Relaxed structures: Fm-3m Co2MnSi(111) on Fd-3m C(111)

3 cells of Co2MnSi(111) on 7 of C(111), with [11-2] along [2-31]; the film is strained by −2.5% and −2.5% in the plane and +2.7% along its normal. The learned potential PET-MAD placed the film on the substrate, for up to three pairs of terminations. DFT then relaxed up to 6 Å on each side of the interface, with the rest of the substrate held and the rest of the film rigid, and the same atoms of each slab alone.

The strained slab of Fm-3m Co2MnSi(111) alone (24 Co, 12 Mn and 12 Si atoms), relaxed in r2SCAN+rVV10:
48
Lattice="-1.2582 6.5379 0 -5.0329 -4.3586 0 0 0 25.6" pbc="T T F"
Co -5.036 -2.913 6.728
Co -3.778 0.719 6.728
Co -2.519 4.351 6.728
Mn -5.455 -0.734 7.545
Mn -1.68 -0.008 7.545
Mn -4.197 2.898 7.545
Co -3.358 -1.461 8.341
Co -5.874 1.445 8.341
Co -2.1 2.171 8.341
Si -5.036 -2.913 9.12
Si -3.778 0.719 9.12
Si -2.52 4.351 9.12
Co -5.456 -0.734 9.968
Co -1.681 -0.007 9.968
Co -4.198 2.898 9.968
Mn -3.359 -1.46 10.768
Mn -5.875 1.446 10.768
Mn -2.101 2.172 10.768
Co -5.037 -2.913 11.597
Co -3.779 0.719 11.597
Co -2.52 4.351 11.597
Si -5.456 -0.734 12.387
Si -1.682 -0.007 12.387
Si -4.198 2.898 12.387
Co -3.359 -1.46 13.213
Co -5.876 1.446 13.213
Co -2.101 2.172 13.213
Mn -5.037 -2.913 14.039
Mn -3.779 0.719 14.039
Mn -2.52 4.351 14.039
Co -5.456 -0.734 14.865
Co -1.682 -0.007 14.865
Co -4.198 2.898 14.865
Si -3.359 -1.46 15.691
Si -5.876 1.446 15.691
Si -2.101 2.172 15.691
Co -5.037 -2.913 16.517
Co -3.779 0.719 16.517
Co -2.52 4.351 16.517
Mn -5.456 -0.734 17.344
Mn -1.682 -0.007 17.344
Mn -4.198 2.898 17.344
Co -3.359 -1.46 18.17
Co -5.876 1.446 18.17
Co -2.101 2.172 18.17
Si -5.037 -2.913 18.996
Si -3.779 0.719 18.996
Si -2.52 4.351 18.996
